Computed properties of Li2SnBr6 (P-31m)

This crystal was derived from Li2HfBr6 (P-31m; itself a constructed crystal) by replacing Hf by Sn.

Method
rev-vdW-DF2: plane-wave DFT (VASP), gave the structure
HSE06+D3(BJ): hybrid DFT (VASP), at the rev-vdW-DF2 geometry
LDA+SOC: plane-wave DFT (GPAW), at the rev-vdW-DF2 geometry

Computing times, on virtual CPUs of a shared Intel Xeon server
Method | k-points | One run
rev-vdW-DF2 (VASP) | 5×5×4 | not given
LDA+SOC (GPAW) | 5×5×4 | 3 min on 2 CPUs
r2SCAN+D3(BJ) (GPAW) | 5×5×4 | 8.9 min on 8 CPUs
TASK (GPAW) | 5×5×4 | 4.6 min on 2 CPUs
RS-DDH (VASP) | 3×3×2 | not given
HSE06+D3(BJ) (VASP) | 3×3×3 | not given
One run is the wall time to compute the 9-atom cell from scratch, at fixed geometry with those k-points, plus any analysis of its bands, orbitals and charges, which differs between methods. One run of RS-DDH (VASP) leaves out the run for its permittivity. Semilocal runs correct the energies, forces and stresses of HSE06+D3(BJ) (VASP) for a coarse k-mesh, and a single run's time leaves them out.

The formation energy's elemental references include the Br2 molecule. The HSE06+D3(BJ) k-mesh is coarse, which can put its gap about 0.05 eV off.

Properties
Property | Method and value
Band gap (eV) | rev-vdW-DF2 gives 1.56, HSE06+D3(BJ) gives 2.72, LDA+SOC gives 1.34
Formation energy (eV/atom) | rev-vdW-DF2 gives −1.313
Volume per atom (Å³) | rev-vdW-DF2 gives 27.05
Bulk modulus (GPa) | rev-vdW-DF2 gives 15
Harmonic-mean electron mass (m_e) | rev-vdW-DF2 gives 0.427, LDA+SOC gives 0.399
Harmonic-mean hole mass (m_e) | HSE06+D3(BJ) gives 0.96, LDA+SOC gives 0.89

In rev-vdW-DF2 the gap is direct; the valence edge is mainly Br p; the conduction edge is mainly Br p and Sn s. Local-orbital vdW-DF in the program SIESTA disagrees on the volume per atom, giving 30.16 Å³. TASK in the program GPAW disagrees on the harmonic-mean hole mass, giving 1.26 m_e.

Stability
At 0 K, rev-vdW-DF2 finds no imaginary vibration at the zone centre.

Structure
{"space_group": "P-31m (No. 162)", "abc_angstrom": [6.672, 6.672, 6.315], "angles": [90, 90, 120], "sites": [["Li", "2c", 0.3333, 0.6667, 0], ["Br", "6k", 0, 0.3257, 0.2413], ["Sn", "1a", 0, 0, 0]]}